Relaxed structures from a DFT study of interstitial H in amorphous InGaZnO4 of low density (5.53 g/cm³)

They can include metastable forms and reference structures, such as a clean host or a free molecule. Learned potentials proposed many of the starting structures, and made any amorphous part.

A periodic cell (Ga24HIn24O96Zn24, charge -1), relaxed in HSE06:
169
Lattice="12.9385 0 0 0 12.9385 0 0 0 12.9385" pbc="T T T"
O 9.202 11.634 0.044
O 10.407 4.214 0.063
O 4.798 5.005 0.084
O 1.026 8.071 0.298
Ga 7.439 11.14 0.389
O 3.974 9.887 0.494
Ga 3.102 0.526 0.572
O 9.698 7.193 0.572
O 5.632 2.094 0.85
O 2.166 5.246 0.83
O 1.28 0.017 0.85
Zn 0.668 1.811 0.944
O 7.434 5.022 0.859
Ga 9.412 0.37 0.962
O 2.754 2.335 1.162
O 12.777 3.449 1.277
O 5.538 7.583 1.341
O 11.279 0.077 1.404
In 12.791 11.432 1.392
Zn 6.163 3.756 1.637
Zn 10.745 8.289 1.588
In 4.037 6.16 1.678
O 1.663 10.204 1.698
O 4.26 12.619 1.657
O 7.74 12.852 1.812
In 10.816 3.52 1.982
O 6.924 10.322 1.976
Ga 0.814 4.798 2.088
In 8.561 6.255 2.099
O 11.851 9.615 2.16
In 1.042 8.191 2.384
In 3.613 10.78 2.393
In 5.88 0.812 2.522
O 12.857 6.354 2.516
O 9.719 1.858 2.552
Ga 6.268 8.75 2.619
Ga 3.253 3.064 2.838
O 4.587 4.405 2.817
O 2.892 7.331 2.894
O 9.245 4.522 3.008
Zn 11.043 0.252 3.325
O 6.86 2.699 3.306
O 10.232 7.225 3.263
O 1.69 3.818 3.416
O 7.415 7.482 3.363
Zn 7.781 11.588 3.356
O 4.248 1.801 3.705
Ga 8.64 2.911 3.72
O 11.841 4.208 3.708
O 4.859 9.453 3.699
O 12.605 11.687 3.71
Ga 11.534 6.036 3.856
Ga 12.087 9.945 4.01
O 0.512 8.76 4.284
O 3.45 11.721 4.269
O 6.247 12.587 4.269
Zn 9.131 8.403 4.441
O 9.635 12.425 4.429
Zn 3.796 7.892 4.48
O 8.1 10.085 4.544
O 1.527 1.156 4.628
Ga 3.26 0.552 4.683
In 0.218 2.873 4.692
In 5.604 3.62 4.752
O 11.797 1.274 4.881
Zn 5.118 10.951 5.07
O 10.751 9.69 5.226
H 1.339 5.801 5.27
Zn 6.999 6.681 5.251
O 7.183 4.777 5.414
O 9.049 2.561 5.469
In 0.257 12.634 5.547
O 11.829 6.478 5.592
O 5.16 7 5.615
Ga 9.294 11.004 5.574
O 3.835 3.893 5.726
Zn 0.665 7.448 5.726
O 8.562 7.445 6.021
In 10.09 0.866 6.107
Zn 2.379 5.017 6.138
In 6.397 0.389 6.228
O 2.69 7.79 6.167
O 3.909 0.834 6.399
O 6.173 2.413 6.512
O 12.781 3.804 6.523
O 1.657 11.427 6.642
O 8.371 12.696 6.707
O 11.51 11.908 6.771
In 8.151 3.77 6.939
O 5.648 11.5 6.862
Ga 11.709 5.289 6.957
Ga 4.325 7.501 7.134
O 0.239 8.717 7.189
In 2.183 9.584 7.306
O 9.192 10.204 7.32
In 4.165 2.768 7.435
O 4.332 9.313 7.442
In 11.457 9.838 7.356
O 0.65 0.852 7.455
Ga 8.807 8.343 7.524
O 10.094 4.739 7.645
In 2.585 12.911 7.795
Zn 12.547 2.471 7.852
O 10.894 1.424 8
O 2.53 4.388 7.981
O 10.513 8.095 8.227
O 12.761 5.958 8.345
Zn 8.307 11.624 8.294
Ga 5.058 10.631 8.497
O 8.126 2.442 8.625
O 7.458 8.116 8.725
In 12.237 12.661 8.697
O 4.53 6.721 8.83
O 7.702 5.01 8.867
Zn 0.341 7.742 8.941
O 3.225 1.596 8.953
Ga 1.077 4.839 9.023
O 3.543 11.541 9.036
O 5.185 3.704 9.063
O 2.128 8.518 9.109
O 12.27 10.648 9.214
Zn 6.516 6.504 9.334
Ga 9.528 5.032 9.387
O 6.656 11.147 9.369
O 0.227 3.29 9.601
Zn 3.72 4.841 9.639
In 9.67 1.523 9.718
Ga 6.856 3.274 9.669
O 8.633 12.635 9.94
Ga 3.645 8.059 9.977
Ga 10.501 8.175 10.073
O 0.992 12.896 10.095
O 5.043 9.257 10.209
O 2.075 5.784 10.256
In 1.675 1.913 10.436
O 10.121 3.517 10.408
In 7.383 9.309 10.376
O 11.094 0.157 10.484
O 6.272 1.446 10.479
O 9.92 6.448 10.502
O 9.492 9.652 10.517
Ga 6.891 12.621 10.514
Zn 4.409 1.783 10.582
O 12.29 8.319 10.599
Zn 2.638 11.837 10.722
Ga 12.883 10.069 10.873
O 3.161 3.287 11.037
O 6.33 6.908 11.275
Zn 10.075 11.452 11.275
O 7.166 3.945 11.371
O 1.706 10.303 11.41
In 11.953 3.612 11.551
Zn 12.623 0.028 11.704
O 3.254 0.52 11.684
O 3.292 7.765 11.804
O 12.52 5.545 11.858
O 0.141 1.935 11.961
In 1.436 6.429 12.091
O 12.13 11.124 12.222
O 6.482 12.341 12.244
Zn 8.804 3.493 12.288
Ga 6.439 5.41 12.28
Zn 10.717 6.128 12.321
O 7.062 9.579 12.331
In 5.26 8.561 12.415
Zn 6.865 1.324 12.607
O 8.815 1.577 12.564
Zn 3.343 3.754 12.844
Ga 2.314 9.367 12.86

A periodic cell (Ga24HIn24O96Zn24, charge -1), relaxed in r2SCAN:
169
Lattice="12.9385 0 0 0 12.9385 0 0 0 12.9385" pbc="T T T"
O 9.16 11.671 0.041
O 10.466 4.348 0.074
O 4.83 5.036 0.066
O 1.123 8.045 0.277
O 4.015 9.911 0.448
Ga 7.385 11.211 0.411
H 8.258 8.494 0.457
Ga 3.04 0.519 0.608
O 1.222 0.006 0.812
O 5.615 2.152 0.812
O 7.481 5.06 0.832
Ga 9.411 0.419 0.941
O 2.239 5.198 0.86
Zn 0.581 1.779 0.989
O 2.726 2.327 1.236
Zn 10.703 8.102 1.267
O 8.659 8.256 1.311
O 11.279 0.1 1.36
O 12.803 3.437 1.413
O 5.604 7.576 1.411
In 12.742 11.383 1.379
Zn 6.219 3.782 1.639
In 4.064 6.163 1.691
O 1.685 10.222 1.668
O 4.242 12.629 1.652
O 7.73 12.887 1.802
In 10.794 3.614 1.996
O 6.689 10.445 1.968
Ga 0.892 4.806 2.11
O 11.842 9.501 2.096
In 8.434 6.322 2.211
In 0.975 8.223 2.357
In 3.69 10.747 2.379
In 5.857 0.821 2.499
O 9.733 1.871 2.525
O 0.005 6.327 2.603
Ga 6.37 8.783 2.68
O 4.616 4.401 2.832
Ga 3.245 3.08 2.912
O 2.864 7.329 2.898
O 9.146 4.526 3.003
O 10.235 7.176 3.214
Zn 11.003 0.268 3.295
O 6.866 2.683 3.288
Zn 7.731 11.609 3.349
O 1.732 3.925 3.539
O 7.282 7.435 3.576
O 4.261 1.786 3.715
Ga 8.649 2.883 3.713
O 4.855 9.404 3.723
O 12.511 11.684 3.659
O 11.726 4.21 3.814
Ga 11.556 6.057 3.86
Ga 12.002 9.917 3.932
O 0.524 8.85 4.277
O 3.407 11.688 4.251
O 6.191 12.552 4.259
Zn 3.913 7.747 4.393
Zn 9.139 8.363 4.403
O 9.597 12.426 4.415
O 8.088 10.048 4.459
O 1.525 1.155 4.575
Ga 3.254 0.52 4.657
In 0.202 2.879 4.682
In 5.63 3.578 4.766
O 11.766 1.278 4.872
Zn 4.989 10.846 5.105
O 10.729 9.676 5.228
Zn 6.955 6.715 5.418
O 9.049 2.563 5.471
O 7.121 4.804 5.516
Ga 9.24 10.982 5.543
In 0.215 12.639 5.489
O 12.011 6.497 5.584
O 3.798 3.771 5.681
O 5.098 7.056 5.714
Zn 0.668 7.643 5.753
O 8.632 7.408 6.031
In 10.057 0.844 6.127
In 6.31 0.308 6.228
Zn 2.606 5.075 6.244
O 2.468 6.95 6.168
O 3.939 0.776 6.384
O 6.181 2.362 6.521
O 12.903 3.878 6.516
O 1.601 11.506 6.602
O 8.311 12.651 6.689
O 11.462 11.943 6.788
O 5.59 11.345 6.858
In 8.19 3.783 6.963
Ga 11.763 5.317 6.953
Ga 4.05 7.446 7.147
O 0.262 8.771 7.261
O 3.935 9.273 7.279
O 9.169 10.198 7.309
O 0.623 0.941 7.419
In 11.438 9.87 7.359
In 4.211 2.729 7.457
Ga 8.843 8.324 7.532
O 10.15 4.77 7.655
In 2.527 0.052 7.769
Zn 12.525 2.546 7.841
In 1.947 9.917 7.835
O 10.882 1.478 8.009
O 2.578 4.275 8.036
O 10.542 8.116 8.278
Zn 8.265 11.61 8.296
O 12.792 5.941 8.376
Ga 4.937 10.49 8.437
O 8.139 2.429 8.622
O 7.449 8.117 8.686
In 12.246 12.72 8.685
O 4.518 6.689 8.807
O 7.749 5.033 8.879
O 3.319 11.388 8.95
O 3.299 1.545 9.002
O 5.245 3.743 9.033
Ga 1.132 4.836 9.041
Zn 0.26 7.704 8.986
O 12.586 10.677 9.114
O 2.069 8.403 9.246
Zn 6.506 6.501 9.272
O 6.558 11.196 9.334
Ga 9.578 5.086 9.416
O 0.239 3.301 9.604
Ga 6.893 3.286 9.673
Zn 3.779 4.776 9.693
In 9.662 1.525 9.764
O 8.619 12.611 9.943
Ga 3.656 7.951 10.001
O 5.01 9.248 9.981
O 0.994 0.017 10.097
Ga 10.466 8.177 10.153
O 2.186 5.76 10.252
In 7.319 9.355 10.312
O 10.114 3.535 10.421
O 11.092 0.122 10.475
O 6.294 1.474 10.472
In 1.69 1.956 10.476
O 9.454 9.687 10.495
Ga 6.867 12.627 10.508
O 9.96 6.448 10.601
O 12.266 8.373 10.6
Zn 4.441 1.744 10.664
Zn 2.604 11.882 10.733
Ga 12.903 10.089 10.873
O 3.232 3.264 11.096
O 6.36 6.95 11.245
Zn 10.042 11.455 11.29
O 7.184 3.945 11.383
O 1.729 10.318 11.411
In 11.947 3.667 11.537
Zn 12.611 0.06 11.73
O 3.249 0.51 11.712
O 12.651 5.553 11.796
O 3.416 7.718 11.827
O 0.121 1.965 11.991
In 1.568 6.384 12.11
O 12.103 11.137 12.186
O 6.444 12.401 12.247
Zn 8.865 3.605 12.3
Ga 6.468 5.434 12.252
O 7.068 9.606 12.311
O 8.84 1.644 12.53
Zn 11.018 6.388 12.518
In 5.305 8.519 12.495
Zn 6.887 1.411 12.576
Zn 3.477 3.663 12.927
Ga 2.329 9.409 12.883

A periodic cell (Ga24HIn24O96Zn24, charge -1), relaxed in HSE06:
169
Lattice="12.9385 0 0 0 12.9385 0 0 0 12.9385" pbc="T T T"
O 9.143 11.662 0.036
O 10.476 4.311 0.07
O 4.818 5.024 0.077
O 1.155 8.025 0.284
H 8.265 8.457 0.445
Ga 7.38 11.183 0.398
O 4.014 9.889 0.461
Ga 3.041 0.506 0.603
O 1.22 0.007 0.818
O 5.632 2.134 0.846
O 7.456 5.067 0.857
O 2.23 5.192 0.862
Ga 9.397 0.394 0.956
Zn 0.618 1.801 0.969
O 2.734 2.317 1.232
Zn 10.714 8.114 1.261
O 8.66 8.229 1.299
O 11.248 0.061 1.386
O 12.799 3.43 1.432
O 5.578 7.561 1.416
In 12.74 11.387 1.38
O 4.24 12.618 1.65
Zn 6.221 3.768 1.664
In 4.061 6.137 1.704
O 1.684 10.214 1.659
O 7.723 12.877 1.819
In 10.791 3.604 1.994
O 6.71 10.416 1.956
Ga 0.887 4.796 2.118
O 11.86 9.513 2.103
In 8.445 6.316 2.207
In 0.996 8.211 2.353
In 3.67 10.749 2.373
In 5.85 0.811 2.513
O 9.742 1.876 2.548
O 0.024 6.326 2.615
Ga 6.357 8.765 2.667
O 4.611 4.389 2.842
Ga 3.248 3.071 2.91
O 2.874 7.309 2.896
O 9.147 4.519 2.988
O 10.237 7.16 3.218
Zn 11.005 0.267 3.313
O 6.865 2.677 3.322
Zn 7.712 11.586 3.347
O 1.728 3.901 3.534
O 7.282 7.426 3.56
O 4.245 1.772 3.715
Ga 8.653 2.889 3.721
O 4.85 9.416 3.704
O 12.528 11.686 3.675
O 11.732 4.212 3.797
Ga 11.568 6.056 3.857
Ga 12.044 9.917 3.932
O 3.396 11.696 4.236
O 0.554 8.839 4.265
O 6.185 12.546 4.26
Zn 3.912 7.766 4.389
Zn 9.138 8.341 4.397
O 8.141 10.047 4.44
O 9.609 12.434 4.456
O 1.507 1.157 4.599
Ga 3.232 0.521 4.662
In 0.188 2.879 4.679
In 5.636 3.566 4.789
O 11.764 1.282 4.889
Zn 4.973 10.863 5.095
O 10.777 9.67 5.232
Zn 6.952 6.709 5.408
O 9.056 2.591 5.48
O 7.108 4.799 5.547
Ga 9.311 10.952 5.513
In 0.202 12.646 5.504
O 12.023 6.482 5.581
O 3.82 3.78 5.702
O 5.099 7.079 5.709
Zn 0.668 7.645 5.758
O 8.611 7.433 6.039
In 10.04 0.86 6.127
In 6.313 0.308 6.219
O 2.478 6.952 6.174
Zn 2.617 5.077 6.262
O 3.914 0.777 6.384
O 6.158 2.342 6.523
O 12.885 3.869 6.507
O 1.588 11.512 6.608
O 8.291 12.734 6.72
O 11.468 11.938 6.797
O 5.584 11.361 6.851
In 8.204 3.8 6.971
Ga 11.769 5.316 6.957
Ga 4.057 7.459 7.141
O 0.271 8.791 7.259
O 3.938 9.285 7.257
O 9.171 10.227 7.283
O 0.618 0.926 7.441
In 11.454 9.882 7.369
In 4.212 2.72 7.46
Ga 8.84 8.359 7.528
O 10.151 4.787 7.661
In 2.52 0.053 7.763
Zn 12.535 2.541 7.838
In 1.968 9.914 7.803
O 10.885 1.476 7.994
O 2.568 4.276 8.045
O 10.534 8.159 8.273
Zn 8.256 11.637 8.271
O 12.808 5.949 8.366
Ga 4.935 10.507 8.422
O 8.14 2.463 8.628
O 7.472 8.137 8.707
In 12.241 12.719 8.688
O 4.521 6.704 8.799
O 7.746 5.043 8.885
O 3.312 11.393 8.933
O 3.284 1.544 8.991
O 5.235 3.721 9.044
Zn 0.27 7.719 8.983
Ga 1.129 4.843 9.056
O 12.551 10.689 9.129
O 2.084 8.419 9.223
Zn 6.518 6.527 9.29
O 6.56 11.218 9.327
Ga 9.57 5.085 9.42
O 0.242 3.303 9.601
In 9.666 1.531 9.721
Ga 6.888 3.298 9.683
Zn 3.773 4.778 9.68
O 5.021 9.262 9.937
O 8.621 12.634 9.931
Ga 3.666 7.973 9.985
O 0.986 0.026 10.104
Ga 10.456 8.19 10.145
O 2.184 5.763 10.262
In 7.307 9.393 10.303
O 10.12 3.525 10.411
O 11.086 0.142 10.462
O 6.291 1.479 10.488
In 1.682 1.956 10.464
O 9.439 9.694 10.496
Ga 6.877 12.645 10.5
Zn 4.428 1.739 10.647
O 9.969 6.456 10.578
O 12.256 8.387 10.589
Zn 2.592 11.879 10.721
Ga 12.894 10.097 10.876
O 3.21 3.252 11.091
O 6.331 6.929 11.263
Zn 10.034 11.468 11.286
O 7.196 3.958 11.386
O 1.719 10.317 11.415
In 11.941 3.663 11.53
Zn 12.602 0.071 11.72
O 3.252 0.497 11.712
O 12.667 5.53 11.787
O 3.42 7.741 11.804
O 0.122 1.979 11.982
In 1.57 6.373 12.114
O 12.105 11.15 12.189
O 6.456 12.379 12.232
Zn 8.873 3.572 12.293
Ga 6.458 5.42 12.271
O 7.044 9.587 12.295
Zn 11.039 6.386 12.51
In 5.3 8.495 12.508
Zn 6.881 1.375 12.598
O 8.826 1.632 12.574
Zn 3.453 3.667 12.917
Ga 2.335 9.403 12.873
